Relaxed point defects in Bi25GaO39 (P1)

Each is one defect in a periodic cell, named by the atoms that it adds and removes. Nearby atoms may have rearranged, and its site needn't be the most stable one. Unless it was free, the lattice is the bulk crystal's, which may come from another functional.

One interstitial Bi atom (Bi51Ga2O78, charge +2, atomic moments summing to 0.8 μB), loosely relaxed in r2SCAN:
131
Lattice="5.8834 8.3751 -0.0435 -0.0551 -0.1113 14.4032 11.8738 -8.4219 0.0035" pbc="T T T"
Bi 17.416 -0.132 0.046
Bi 8.94 -0.019 -0.013
Bi 13.878 -5.009 0.079
Bi 10.9 3.091 0.113
Bi 13.759 -1.329 0.212
Bi 5.313 -1.591 0.326
O 11.752 -5.705 0.397
O 8.73 2.583 0.444
Bi 2.67 0.396 0.674
O 13.43 -3.294 1.343
O 15.071 1.771 1.278
Ga 5.042 5.025 1.273
O 9.862 -3.482 1.429
Ga 7.999 -3.418 1.361
O 7.421 -1.631 1.422
O 16.337 -1.616 1.367
O 6.105 1.997 1.389
O 6.909 4.954 1.416
O 10.602 4.976 1.37
O 4.417 -0.521 1.907
O 13.287 -0.683 2.15
Bi 10.8 -5.419 2.223
Bi 7.843 2.977 2.288
Bi 13.147 1.497 2.449
Bi 10.848 -1.477 2.701
Bi 4.382 1.901 2.748
O 4.329 4.208 2.815
O 7.322 -4.246 2.911
Bi 7.759 6.773 2.887
O 8.67 0.819 3.033
O 11.677 -7.602 3.077
O 13.504 -5.471 3.162
O 10.465 2.879 3.165
Bi 5.221 -3.528 3.534
Bi 13.979 -3.432 3.455
Bi 7.297 -0.613 3.686
Bi 16.137 -0.609 3.693
O 11.769 -2.928 3.914
O 11.556 0.189 4.042
O 14.527 1.372 4.032
O 9.14 -1.775 4.145
O 2.657 0.183 4.118
O 8.767 5.355 4.053
O 5.851 1.553 4.235
O 6.104 6.606 4.278
Bi 1.254 1.591 4.748
Bi 10.118 1.529 4.75
Bi 8.893 -3.884 4.864
Bi 5.914 4.5 5.046
O 7.207 -3.067 5.823
O 16.157 0.129 5.836
O 3.201 2.34 5.837
O 12.03 2.289 5.789
O 7.365 0.101 5.862
O 4.213 5.353 5.914
O 13.159 -4.012 5.984
Bi 13.783 0.917 6.046
O 10.188 4.305 6.035
Bi 4.962 0.976 6.165
Bi 11.956 -2.287 6.259
Bi 9.051 6.06 6.299
O 10.194 -3.36 6.627
O 7.245 5.039 6.717
O 8.694 -5.66 6.825
O 5.768 2.738 6.962
Bi 11.894 3.926 7.208
Bi 2.929 4.02 7.25
Bi 7.748 -1.275 7.376
Bi 16.569 -1.215 7.408
Bi 10.803 -5.721 7.468
Bi 7.916 2.643 7.517
O 5.713 -1.762 7.714
O 14.537 -1.727 7.695
Bi 1.907 0.595 8.239
Bi 10.802 0.526 8.278
O 13.253 -5.812 8.503
O 11.975 -2.378 8.519
O 16.368 0.743 8.533
O 10.339 2.562 8.531
O 7.614 0.699 8.559
O 12.847 0.753 8.614
O 9.078 5.885 8.556
O 3.944 0.784 8.66
O 10.312 -4.97 9.36
O 7.385 3.382 9.406
Bi 13.711 -1.485 9.638
Bi 10.089 -2.824 9.673
Bi 4.911 -1.555 9.67
Bi 7.161 5.534 9.662
Bi 4.888 2.713 9.876
Bi 13.681 2.661 9.873
O 14.427 -3.511 10.107
O 10.237 -0.097 10.192
O 1.317 -0.024 10.151
O 5.624 -3.538 10.257
O 16.139 -1.387 10.344
O 7.286 -1.394 10.416
Bi 16.679 0.594 10.74
Bi 13.063 -4.889 10.841
Bi 7.876 0.585 10.767
Bi 10.126 3.425 10.922
O 14.554 1.202 11.064
O 5.728 1.258 11.119
O 11.489 -2.866 11.219
O 3.112 2.428 11.237
O 8.648 -4.087 11.309
O 12.03 2.343 11.341
O 5.648 4.353 11.272
O 8.521 5.53 11.254
Bi 2.967 0.322 11.766
Bi 11.755 0.242 12.048
Bi 7.238 -2.84 12.208
Bi 4.221 5.575 12.196
O 13.2 -3.911 12.898
O 9.065 -1.838 12.975
O 10.092 1.116 12.974
O 10.242 4.283 12.996
O 15.798 0.096 13.088
O 1.492 0.934 13.143
O 6.023 6.51 13.1
Bi 10.768 -3.28 13.272
O 7.13 0.208 13.302
Bi 7.828 5.13 13.296
Bi 8.781 -6.334 13.52
Bi 5.916 2.048 13.537
O 4.275 0.75 13.668
O 3.058 -1.573 13.947
O 13.004 0.831 13.895
O 11.601 -1.494 14.022
O 4.333 4.095 14.141
O 7.322 -4.357 14.214

O in place of one Ga atom (Bi50GaO79, charge +1, atomic moments summing to 1.7 μB), loosely relaxed in r2SCAN:
130
Lattice="5.8834 8.3751 -0.0435 -0.0551 -0.1113 14.4032 11.8738 -8.4219 0.0035" pbc="T T T"
Bi 8.969 -0.041 -0.006
Bi 17.629 -0.036 -0.009
Bi 10.932 3.086 0.086
O 4.427 4.125 0.145
Bi 5.066 -1.496 0.239
Bi 13.721 -5.283 0.286
Bi 13.82 -1.361 0.274
O 8.812 2.455 0.45
O 11.635 -5.885 0.527
Ga 8.011 -3.384 1.32
O 16.124 -0.965 1.281
O 6.256 1.744 1.321
O 14.938 1.914 1.299
O 4.791 4.757 1.292
O 7.519 4.944 1.303
O 10.63 4.962 1.293
O 9.887 -3.451 1.428
O 13.334 -3.331 1.351
O 7.485 -1.587 1.356
O 4.518 -0.787 2.147
O 13.237 -0.681 2.165
Bi 7.858 2.953 2.246
Bi 4.285 1.355 2.342
Bi 10.676 -5.445 2.351
Bi 13.082 1.534 2.447
O 4.266 4.156 2.412
Bi 7.872 6.802 2.545
Bi 10.8 -1.414 2.716
O 7.316 -4.231 2.858
O 8.769 0.748 3.036
O 11.624 -7.513 3.1
O 13.354 -5.419 3.163
O 10.417 2.919 3.167
Bi 5.178 -3.459 3.45
Bi 13.815 -3.389 3.464
Bi 16.162 -0.649 3.548
Bi 7.308 -0.643 3.575
O 11.763 -2.871 3.932
O 8.789 5.503 3.916
O 6.121 6.577 3.95
O 2.741 0.282 3.972
O 5.626 1.43 3.978
O 14.483 1.439 4.01
O 11.537 0.202 4.101
O 9.133 -1.809 4.162
Bi 1.29 1.564 4.717
Bi 10.097 1.57 4.765
Bi 8.844 -3.89 4.905
Bi 5.933 4.558 4.891
O 7.17 -3.058 5.848
O 7.227 0.125 5.8
O 16.122 0.134 5.806
O 12.01 2.312 5.821
O 3.178 2.402 5.764
O 4.231 5.385 5.798
O 13.167 -3.985 5.983
Bi 13.788 0.919 6.004
Bi 4.931 0.99 5.965
O 10.118 4.354 6.014
Bi 3.128 -2.235 6.238
Bi 11.945 -2.29 6.339
O 7.191 5.135 6.535
O 10.202 -3.394 6.643
O 5.769 2.767 6.729
O 8.731 -5.694 6.829
Bi 2.987 4.007 7.19
Bi 11.806 3.972 7.221
Bi 7.675 -1.213 7.344
Bi 16.596 -1.219 7.324
Bi 10.822 -5.753 7.482
Bi 7.842 2.688 7.495
O 14.587 -1.779 7.724
O 5.664 -1.742 7.725
Bi 10.783 0.526 8.272
Bi 1.965 0.586 8.376
O 7.582 0.748 8.519
O 16.423 0.694 8.527
O 10.315 2.553 8.528
O 8.986 6.014 8.482
O 13.384 -5.789 8.574
O 12.026 -2.462 8.565
O 12.831 0.684 8.659
O 4.002 0.771 8.764
O 10.295 -5.022 9.372
O 7.268 3.438 9.352
Bi 13.706 -1.497 9.63
Bi 10.104 -2.881 9.743
Bi 4.83 -1.515 9.675
Bi 7.15 5.597 9.736
Bi 13.655 2.642 9.881
Bi 4.796 2.669 10.002
O 5.576 -3.527 10.224
O 10.229 -0.151 10.171
O 14.511 -3.479 10.343
O 1.357 -0.043 10.274
O 7.276 -1.382 10.378
O 16.199 -1.345 10.466
Bi 7.91 0.575 10.733
Bi 10.857 -7.696 10.786
Bi 10.084 3.469 10.942
Bi 13.16 -4.947 10.984
O 14.583 1.209 11.076
O 5.761 1.238 11.182
O 8.594 5.478 11.225
O 8.618 -4.084 11.282
O 11.537 -2.949 11.269
O 5.608 4.397 11.318
O 12.032 2.356 11.36
O 3.168 2.373 11.498
Bi 11.797 0.237 12.053
Bi 4.216 5.711 12.135
Bi 7.241 -2.815 12.223
Bi 2.928 0.221 12.208
O 9.098 -1.863 12.948
O 10.141 1.103 12.972
O 10.232 4.299 13.008
O 13.177 -4.142 13.076
O 16.026 0.241 13.083
O 6.08 6.554 13.093
O 7.208 0.17 13.199
O 1.278 1.099 13.205
Bi 10.799 -3.282 13.344
Bi 7.787 5.077 13.429
Bi 8.815 -6.295 13.524
Bi 5.99 1.926 13.517
O 4.3 0.755 13.93
O 13.099 0.777 13.856
O 2.882 -1.519 14.013
O 11.644 -1.475 13.988
O 7.374 -4.328 14.154

O in place of one Ga atom (Bi50GaO79, charge +3, atomic moments summing to 1.8 μB), loosely relaxed in r2SCAN:
130
Lattice="5.8834 8.3751 -0.0435 -0.0551 -0.1113 14.4032 11.8738 -8.4219 0.0035" pbc="T T T"
Bi 8.924 -0.057 -0.013
Bi 10.886 3.09 0.102
O 4.399 4.312 0.068
Bi 13.639 -1.418 0.193
Bi 13.813 -5.228 0.279
Bi 5.071 -1.493 0.264
O 8.75 2.478 0.447
O 11.764 -6.121 0.53
O 4.738 4.934 1.242
Ga 7.942 -3.409 1.308
O 9.817 -3.44 1.331
O 13.207 -3.386 1.341
O 7.392 -1.614 1.316
O 6.233 1.772 1.323
O 14.98 1.789 1.325
O 10.642 4.969 1.315
O 7.553 5.015 1.353
O 5.975 7.698 1.566
O 4.467 -0.753 2.145
O 13.26 -0.755 2.147
Bi 10.704 -5.444 2.279
Bi 4.275 1.393 2.345
Bi 7.858 2.915 2.279
O 4.206 4.308 2.34
Bi 13.066 1.438 2.451
Bi 7.867 6.787 2.623
Bi 10.719 -1.459 2.705
O 7.303 -4.247 2.877
O 8.705 0.747 3.022
O 13.425 -5.389 3.182
O 10.396 2.884 3.158
O 11.413 -7.191 3.512
Bi 5.175 -3.506 3.483
Bi 13.769 -3.332 3.45
Bi 7.249 -0.648 3.583
Bi 16.245 -0.575 3.658
O 2.62 0.285 3.822
O 11.693 -2.914 3.926
O 5.626 1.374 3.978
O 14.409 1.365 4.046
O 8.753 5.417 4.011
O 9.087 -1.834 4.144
O 11.504 0.171 4.07
O 6.204 6.673 4.107
Bi 10.07 1.532 4.76
Bi 1.34 1.667 4.784
Bi 8.816 -3.935 4.861
Bi 5.978 4.564 4.956
O 3.286 2.432 5.721
O 7.163 -3.097 5.831
O 16.06 -0.016 5.764
O 7.251 0.103 5.779
O 4.25 5.387 5.818
O 11.964 2.264 5.856
O 13.169 -4.012 5.951
Bi 13.719 0.887 6.033
Bi 4.996 0.999 6.015
O 10.128 4.329 6.05
Bi 3.15 -2.254 6.27
Bi 11.92 -2.328 6.323
O 10.183 -3.443 6.634
O 7.206 5.131 6.612
O 5.847 2.783 6.714
O 8.699 -5.716 6.804
Bi 2.975 4.004 7.188
Bi 11.829 3.958 7.229
Bi 16.578 -1.298 7.343
Bi 7.699 -1.236 7.321
Bi 10.78 -5.719 7.448
Bi 7.91 2.711 7.534
O 5.687 -1.762 7.711
O 14.557 -1.82 7.719
Bi 10.765 0.534 8.276
Bi 1.976 0.592 8.358
O 13.384 -5.783 8.549
O 12 -2.494 8.549
O 7.614 0.73 8.508
O 16.374 0.693 8.466
O 9.024 5.96 8.508
O 10.322 2.559 8.58
O 12.808 0.674 8.693
O 4.018 0.773 8.745
O 10.277 -5.051 9.366
O 7.296 3.434 9.39
Bi 13.669 -1.504 9.62
Bi 10.09 -2.902 9.719
Bi 4.849 -1.511 9.652
Bi 7.165 5.604 9.736
Bi 13.631 2.627 9.909
Bi 4.829 2.69 9.977
O 10.202 -0.155 10.172
O 5.595 -3.521 10.277
O 14.511 -3.478 10.345
O 1.36 -0.032 10.251
O 7.278 -1.395 10.39
O 16.158 -1.335 10.371
Bi 10.82 -7.681 10.656
Bi 7.901 0.576 10.728
Bi 10.06 3.484 10.947
Bi 13.166 -4.95 10.987
O 14.571 1.184 11.091
O 5.742 1.244 11.181
O 8.596 5.503 11.249
O 8.602 -4.092 11.307
O 11.503 -2.956 11.262
O 5.608 4.429 11.301
O 12.002 2.345 11.386
O 3.188 2.391 11.463
Bi 11.709 0.238 12.005
Bi 3.074 0.248 12.137
Bi 4.183 5.744 12.064
Bi 7.184 -2.811 12.174
O 9.062 -1.868 12.932
O 10.067 1.091 12.955
O 10.168 4.319 13.038
O 6.111 6.641 12.968
O 13.187 -4.126 13.074
O 1.372 1.133 13.109
O 15.933 0.139 13.219
O 7.163 0.162 13.206
Bi 10.681 -3.322 13.294
Bi 7.825 5.147 13.404
Bi 6.021 1.96 13.521
Bi 8.716 -6.324 13.57
O 13.03 0.711 13.879
O 4.293 0.831 13.908
O 11.554 -1.531 13.998
O 2.843 -1.43 14.019
Bi 11.851 -8.399 14.176
O 7.312 -4.431 14.177

O in place of one Ga atom (Bi50GaO79, charge -1), loosely relaxed in r2SCAN:
130
Lattice="5.8834 8.3751 -0.0435 -0.0551 -0.1113 14.4032 11.8738 -8.4219 0.0035" pbc="T T T"
Bi 8.964 -0.108 0.015
Bi 17.679 -0.058 0.037
Bi 10.867 3.123 0.072
Bi 13.832 -5.281 0.188
Bi 4.943 -1.381 0.297
Bi 13.971 -1.405 0.325
O 11.747 -5.759 0.54
O 8.745 2.493 0.455
O 5.395 4.99 0.916
O 6.838 4.713 1.056
O 9.103 -6.394 1.336
Ga 8.008 -3.347 1.325
O 15.996 -0.934 1.279
O 10.433 4.979 1.277
O 9.887 -3.421 1.416
O 13.621 -3.358 1.388
O 7.485 -1.549 1.389
O 6.207 1.695 1.399
O 13.23 -0.642 2.146
O 4.338 -0.747 2.197
Bi 10.751 -5.372 2.345
Bi 7.815 2.849 2.286
Bi 13.114 1.577 2.383
Bi 4.256 1.606 2.502
Bi 2.015 -1.419 2.7
Bi 10.913 -1.44 2.742
O 7.274 -4.182 2.84
O 11.592 -7.525 3.092
O 8.625 0.862 3.086
O 13.274 -5.468 3.213
O 10.4 2.92 3.159
Bi 5.114 -3.436 3.408
O 4.153 3.758 3.377
Bi 14.114 -3.557 3.518
Bi 16.08 -0.653 3.468
Bi 7.267 -0.644 3.634
O 8.74 5.484 3.878
O 6.049 6.569 3.94
O 11.746 -2.903 3.981
O 2.575 0.237 4.013
O 14.486 1.463 3.979
O 11.548 0.237 4.093
O 5.603 1.322 4.082
O 9.138 -1.732 4.167
Bi 5.796 4.497 4.745
Bi 1.128 1.558 4.77
Bi 10.133 1.602 4.79
Bi 8.869 -3.818 4.882
O 16.086 0.158 5.825
O 12.032 2.354 5.787
O 7.196 -3.011 5.855
O 7.26 0.128 5.851
O 4.216 5.339 5.851
O 13.174 -4.083 6.025
Bi 13.807 0.925 5.971
O 3.053 2.168 5.996
O 10.144 4.359 5.984
Bi 4.912 0.889 6.099
Bi 8.931 6.073 6.217
Bi 11.998 -2.331 6.258
O 10.212 -3.366 6.622
O 7.207 4.998 6.636
O 8.722 -5.675 6.813
O 5.705 2.688 6.814
Bi 11.839 3.997 7.199
Bi 16.565 -1.228 7.305
Bi 2.976 3.937 7.261
Bi 7.719 -1.199 7.403
Bi 7.802 2.696 7.426
Bi 10.796 -5.75 7.505
O 14.57 -1.792 7.727
O 5.703 -1.72 7.757
Bi 10.842 0.512 8.269
Bi 1.955 0.587 8.333
O 16.418 0.705 8.534
O 10.376 2.55 8.507
O 9.041 6.007 8.476
O 13.354 -5.807 8.611
O 12.004 -2.439 8.555
O 7.576 0.749 8.552
O 12.88 0.694 8.646
O 3.996 0.745 8.743
O 7.336 3.44 9.325
O 10.27 -4.998 9.381
Bi 7.147 5.595 9.616
Bi 10.134 -2.839 9.743
Bi 4.847 -1.522 9.7
Bi 13.73 -1.525 9.657
Bi 13.684 2.65 9.893
Bi 4.877 2.67 9.954
O 5.593 -3.543 10.202
O 14.497 -3.52 10.248
O 10.261 -0.155 10.16
O 1.362 -0.052 10.235
O 7.299 -1.392 10.394
O 16.157 -1.36 10.434
Bi 10.878 -7.75 10.803
Bi 7.927 0.562 10.753
Bi 10.134 3.398 10.865
Bi 13.172 -4.961 10.99
O 14.597 1.22 11.105
O 8.582 5.549 11.139
O 5.803 1.251 11.169
O 5.682 4.411 11.238
O 8.593 -4.095 11.32
O 11.549 -2.933 11.281
O 12.028 2.335 11.343
O 3.237 2.426 11.425
Bi 11.836 0.215 12.14
Bi 2.911 0.314 12.153
Bi 4.285 5.648 12.192
Bi 7.22 -2.829 12.267
O 10.21 4.28 12.933
O 6.109 6.628 12.927
O 9.095 -1.906 12.994
O 10.145 1.084 13.001
O 13.276 -4.07 13.054
O 16.07 0.291 13.128
O 1.304 1.262 13.081
O 7.211 0.116 13.23
Bi 7.781 5.128 13.177
Bi 10.847 -3.274 13.368
Bi 8.862 -6.281 13.509
Bi 6.023 1.944 13.566
O 4.293 0.791 13.906
O 13.112 0.851 13.874
O 2.806 -1.511 13.997
O 11.657 -1.473 14.017
O 7.336 -4.286 14.173
O 4.79 4.153 14.205

O in place of one Ga atom (Bi50GaO79, charge -3), loosely relaxed in r2SCAN:
130
Lattice="5.8834 8.3751 -0.0435 -0.0551 -0.1113 14.4032 11.8738 -8.4219 0.0035" pbc="T T T"
Bi 8.95 -0.034 0.017
Bi 17.686 -0.002 0.078
Bi 10.914 3.131 0.119
Bi 13.861 -5.293 0.168
Bi 4.996 -1.374 0.272
Bi 13.993 -1.379 0.341
O 11.685 -5.802 0.536
O 8.802 2.523 0.47
O 16.067 -1.019 1.312
O 7.453 5.036 1.316
O 10.592 4.99 1.317
O 9.092 -6.414 1.374
Ga 8.048 -3.331 1.355
O 13.652 -3.338 1.371
O 7.537 -1.532 1.397
O 6.165 1.898 1.352
O 9.923 -3.413 1.466
O 4.454 -0.724 2.184
O 13.251 -0.629 2.164
Bi 7.805 3.05 2.228
Bi 10.767 -5.389 2.367
Bi 13.111 1.576 2.435
Bi 4.249 1.587 2.499
Bi 7.896 6.866 2.575
Bi 10.879 -1.429 2.758
O 7.331 -4.17 2.877
O 11.605 -7.53 3.12
O 8.714 0.835 3.089
O 13.255 -5.44 3.229
O 10.457 2.955 3.189
O 4.154 3.808 3.334
Bi 14.116 -3.538 3.497
Bi 5.175 -3.401 3.452
Bi 16.123 -0.677 3.496
Bi 7.296 -0.595 3.62
O 8.808 5.523 3.915
O 6.07 6.529 3.939
O 11.741 -2.879 3.995
O 2.695 0.319 4.044
O 14.476 1.472 4.031
O 11.545 0.238 4.127
O 5.628 1.377 4.073
O 9.133 -1.75 4.187
Bi 1.201 1.549 4.779
Bi 10.1 1.608 4.771
Bi 5.775 4.47 4.775
Bi 8.873 -3.831 4.898
O 7.258 0.126 5.849
O 12.023 2.339 5.843
O 7.197 -3.034 5.875
O 16.093 0.133 5.856
O 4.209 5.338 5.887
Bi 13.8 0.934 6.019
O 3.078 2.246 6
O 10.144 4.377 6.021
O 13.158 -4.051 6.06
Bi 4.891 0.914 6.069
Bi 8.929 6.094 6.222
Bi 11.984 -2.302 6.265
O 10.205 -3.34 6.641
O 7.214 5 6.618
O 5.713 2.693 6.817
O 8.729 -5.673 6.85
Bi 11.823 3.988 7.239
Bi 2.955 3.977 7.293
Bi 7.723 -1.196 7.399
Bi 16.569 -1.227 7.36
Bi 7.816 2.71 7.441
Bi 10.819 -5.741 7.513
O 14.564 -1.778 7.764
O 5.712 -1.722 7.77
Bi 10.834 0.538 8.288
Bi 1.946 0.551 8.33
O 7.594 0.746 8.547
O 16.431 0.724 8.546
O 10.342 2.566 8.513
O 9.03 6.032 8.504
O 13.297 -5.843 8.587
O 11.997 -2.418 8.558
O 3.998 0.743 8.675
O 12.867 0.736 8.687
O 7.347 3.423 9.341
O 10.309 -4.975 9.389
Bi 10.128 -2.821 9.736
Bi 13.734 -1.564 9.712
Bi 4.84 -1.512 9.701
Bi 7.147 5.574 9.729
Bi 4.834 2.657 9.929
Bi 13.663 2.668 9.925
O 14.442 -3.577 10.217
O 5.57 -3.52 10.23
O 1.348 -0.128 10.221
O 10.251 -0.134 10.178
O 7.311 -1.373 10.41
O 16.106 -1.369 10.407
Bi 10.843 -7.791 10.82
Bi 7.921 0.592 10.762
Bi 13.118 -5.02 10.956
Bi 10.073 3.485 10.966
O 5.768 1.238 11.132
O 14.601 1.239 11.125
O 3.104 2.24 11.207
O 5.661 4.405 11.229
O 8.599 5.46 11.22
O 8.617 -4.063 11.328
O 11.538 -2.892 11.276
O 12.038 2.372 11.374
Bi 11.848 0.256 12.135
Bi 2.864 0.208 12.164
Bi 7.262 -2.786 12.292
Bi 4.303 5.59 12.299
O 13.154 -4.12 13.048
O 9.117 -1.849 12.996
O 10.163 1.122 13.004
O 10.255 4.31 13.005
O 6.154 6.667 12.97
O 1.317 1.256 13.087
O 7.212 0.159 13.212
O 16.058 0.288 13.168
Bi 10.871 -3.262 13.358
O 4.018 3.449 13.368
Bi 5.923 2.007 13.505
Bi 7.696 5.116 13.458
Bi 8.88 -6.261 13.554
O 4.326 0.679 13.866
O 13.119 0.871 13.884
O 11.704 -1.474 14.016
O 2.831 -1.495 14.061
O 7.406 -4.268 14.194
O 4.875 4.369 14.185

O in place of one Ga atom (Bi50GaO79, charge -5), loosely relaxed in r2SCAN:
130
Lattice="5.8834 8.3751 -0.0435 -0.0551 -0.1113 14.4032 11.8738 -8.4219 0.0035" pbc="T T T"
Bi 17.711 -0.033 0.025
Bi 13.869 -5.348 0.092
Bi 10.998 3.158 0.127
Bi 4.981 -1.257 0.286
Bi 13.982 -1.338 0.331
O 11.581 -5.87 0.498
O 8.839 2.562 0.477
O 4.855 -3.35 1.341
O 13.707 -3.335 1.324
O 16.087 -1.048 1.319
O 6.1 2.049 1.331
Ga 8.045 -3.319 1.367
O 7.555 -1.517 1.414
O 14.938 1.928 1.353
O 7.799 5.073 1.437
O 9.921 -3.416 1.506
O 4.484 -0.693 2.244
O 13.241 -0.633 2.17
Bi 7.855 3.048 2.254
Bi 10.753 -5.432 2.352
Bi 13.088 1.552 2.476
Bi 4.248 1.68 2.525
Bi 2.088 -1.429 2.658
Bi 10.833 -1.443 2.736
O 7.342 -4.174 2.889
O 8.712 0.831 3.096
O 11.625 -7.537 3.158
O 13.25 -5.427 3.24
O 10.419 2.983 3.202
O 4.151 3.859 3.292
Bi 14.1 -3.511 3.445
Bi 5.202 -3.384 3.449
Bi 16.154 -0.7 3.504
Bi 7.289 -0.592 3.629
O 11.733 -2.865 3.977
O 14.473 1.458 4.05
O 8.864 5.596 3.963
O 6.086 6.523 3.951
O 11.519 0.238 4.118
O 2.715 0.351 4.136
O 5.646 1.442 4.073
O 9.112 -1.761 4.173
Bi 1.204 1.595 4.817
Bi 10.104 1.62 4.794
Bi 5.788 4.486 4.811
Bi 8.863 -3.844 4.908
O 12.02 2.343 5.818
O 7.177 -3.049 5.864
O 7.245 0.107 5.854
O 16.063 0.122 5.899
O 4.204 5.333 5.912
O 3.09 2.313 5.964
O 13.117 -4.033 6.084
Bi 4.862 0.932 6.06
Bi 13.82 0.927 6.055
O 10.135 4.371 6.05
Bi 8.941 6.107 6.24
Bi 11.965 -2.268 6.265
O 10.174 -3.288 6.631
O 7.211 5.01 6.592
O 5.711 2.692 6.833
O 8.72 -5.657 6.857
Bi 11.822 3.972 7.249
Bi 2.932 4.016 7.296
Bi 7.682 -1.195 7.437
Bi 10.845 -5.71 7.52
Bi 16.525 -1.207 7.464
Bi 7.82 2.679 7.46
O 5.671 -1.757 7.773
O 14.501 -1.778 7.755
Bi 1.916 0.52 8.305
Bi 10.835 0.518 8.316
O 13.217 -5.877 8.519
O 11.939 -2.346 8.543
O 3.984 0.723 8.547
O 7.556 0.735 8.543
O 10.324 2.551 8.494
O 8.969 6.012 8.499
O 16.444 0.78 8.558
O 12.875 0.763 8.664
O 10.345 -4.921 9.386
O 7.342 3.385 9.351
Bi 10.1 -2.776 9.742
Bi 4.775 -1.573 9.715
Bi 13.752 -1.625 9.76
Bi 7.138 5.53 9.813
Bi 4.778 2.606 9.865
Bi 13.708 2.651 9.918
O 14.352 -3.665 10.126
O 5.573 -3.555 10.179
O 16.038 -1.419 10.165
O 1.34 -0.224 10.173
O 10.273 -0.121 10.214
O 7.283 -1.37 10.423
Bi 16.72 0.433 10.802
Bi 7.796 0.616 10.844
Bi 13.056 -5.099 10.919
O 2.975 2.06 10.963
Bi 10.09 3.469 10.994
O 5.66 1.148 11.052
O 14.639 1.227 11.128
O 8.72 5.448 11.161
O 8.612 -4.058 11.332
O 11.512 -2.867 11.273
O 12.072 2.337 11.329
O 5.64 4.247 11.268
Bi 11.842 0.249 12.111
Bi 2.789 0.146 12.201
Bi 7.259 -2.775 12.3
Bi 4.433 5.305 12.636
O 6.321 6.794 12.803
O 13.067 -4.152 13.019
O 9.124 -1.836 12.983
O 10.183 1.151 12.99
O 1.244 1.283 13.022
O 10.494 4.32 12.959
O 7.203 0.162 13.14
O 16.018 0.221 13.179
O 3.725 3.272 13.24
Bi 10.864 -3.27 13.342
Bi 5.691 2.246 13.519
Bi 8.909 -6.283 13.575
Bi 7.73 5.137 13.6
O 4.227 0.728 13.921
O 13.116 0.876 13.882
O 11.71 -1.492 14.021
O 7.451 -4.283 14.209
O 2.795 -1.383 14.224
O 5.682 4.603 14.186
Bi 8.86 -0.09 14.363

O in place of one Ga atom (Bi50GaO79, charge +2, atomic moments summing to 0.9 μB), loosely relaxed in r2SCAN:
130
Lattice="5.8834 8.3751 -0.0435 -0.0551 -0.1113 14.4032 11.8738 -8.4219 0.0035" pbc="T T T"
Bi 8.945 -0.067 0.002
Bi 10.878 3.071 0.096
O 4.383 4.165 0.089
Bi 13.701 -1.39 0.239
Bi 13.784 -5.248 0.337
Bi 5.086 -1.492 0.262
O 8.767 2.454 0.442
O 11.717 -6.109 0.584
O 4.756 4.793 1.248
Ga 8.004 -3.42 1.315
O 7.478 -1.621 1.342
O 6.238 1.749 1.336
O 14.944 1.822 1.273
O 7.513 4.948 1.313
O 10.635 4.959 1.293
O 9.882 -3.506 1.378
O 13.271 -3.354 1.371
O 16.836 -0.919 1.354
O 4.528 -0.783 2.165
O 13.245 -0.707 2.16
Bi 7.839 2.96 2.248
Bi 10.653 -5.515 2.35
Bi 4.268 1.347 2.383
Bi 13.07 1.503 2.447
O 4.209 4.21 2.366
Bi 7.848 6.803 2.561
Bi 10.77 -1.431 2.728
O 7.331 -4.254 2.867
O 8.773 0.725 3.026
O 10.416 2.909 3.145
O 13.389 -5.395 3.197
O 11.62 -7.402 3.293
Bi 5.177 -3.47 3.453
Bi 13.789 -3.359 3.495
Bi 7.296 -0.64 3.585
Bi 16.262 -0.645 3.589
O 8.791 5.492 3.917
O 11.733 -2.882 3.962
O 2.765 0.306 3.993
O 5.639 1.428 3.993
O 14.477 1.447 4.001
O 11.535 0.197 4.085
O 6.181 6.608 4.074
O 9.122 -1.814 4.17
Bi 10.083 1.563 4.743
Bi 1.352 1.613 4.785
Bi 8.837 -3.904 4.888
Bi 5.931 4.536 4.939
O 16.11 0.059 5.747
O 7.172 -3.061 5.834
O 7.237 0.121 5.794
O 12.003 2.306 5.812
O 3.249 2.465 5.765
O 4.23 5.391 5.816
O 13.171 -3.977 5.989
Bi 13.767 0.922 5.987
Bi 4.943 0.999 5.984
O 10.127 4.358 5.992
Bi 3.123 -2.238 6.221
Bi 11.934 -2.288 6.347
O 7.21 5.102 6.561
O 10.196 -3.406 6.656
O 5.802 2.776 6.733
O 8.729 -5.692 6.802
Bi 2.982 4.036 7.215
Bi 11.811 3.982 7.198
Bi 7.689 -1.216 7.336
Bi 16.597 -1.242 7.312
Bi 10.81 -5.708 7.461
Bi 7.866 2.701 7.511
O 14.58 -1.777 7.716
O 5.677 -1.746 7.716
Bi 10.765 0.541 8.25
Bi 1.966 0.598 8.386
O 7.596 0.741 8.524
O 16.392 0.706 8.461
O 10.327 2.569 8.542
O 9.002 6.004 8.478
O 13.388 -5.774 8.59
O 12.027 -2.486 8.572
O 12.815 0.682 8.64
O 4.008 0.778 8.777
O 10.279 -5.036 9.369
O 7.276 3.441 9.369
Bi 13.701 -1.469 9.62
Bi 10.11 -2.889 9.735
Bi 4.826 -1.515 9.655
Bi 7.161 5.603 9.734
Bi 13.614 2.657 9.865
Bi 4.804 2.672 10.01
O 10.218 -0.139 10.155
O 5.587 -3.519 10.261
O 1.358 -0.032 10.282
O 14.516 -3.455 10.384
O 7.29 -1.389 10.394
O 16.17 -1.317 10.397
Bi 10.806 -7.65 10.69
Bi 7.904 0.581 10.735
Bi 10.054 3.491 10.938
Bi 13.169 -4.937 11.003
O 14.547 1.198 11.025
O 5.757 1.239 11.19
O 8.609 5.493 11.224
O 8.592 -4.098 11.287
O 11.517 -2.965 11.284
O 5.61 4.444 11.31
O 12.008 2.345 11.36
O 3.17 2.37 11.512
Bi 11.729 0.24 12.003
Bi 4.201 5.764 12.087
Bi 7.211 -2.8 12.186
Bi 3.006 0.204 12.191
O 9.089 -1.884 12.95
O 15.963 0.245 13.029
O 10.085 1.086 12.951
O 10.171 4.293 13.024
O 6.122 6.648 13.015
O 13.155 -4.16 13.116
O 7.182 0.147 13.218
O 1.347 1.077 13.242
Bi 10.74 -3.328 13.332
Bi 7.808 5.102 13.435
Bi 8.693 -6.272 13.523
Bi 6.01 1.932 13.543
O 13.031 0.74 13.854
O 4.308 0.763 13.919
O 2.886 -1.491 14.022
O 11.604 -1.534 14.013
Bi 11.706 -8.412 14.239
O 7.348 -4.398 14.168
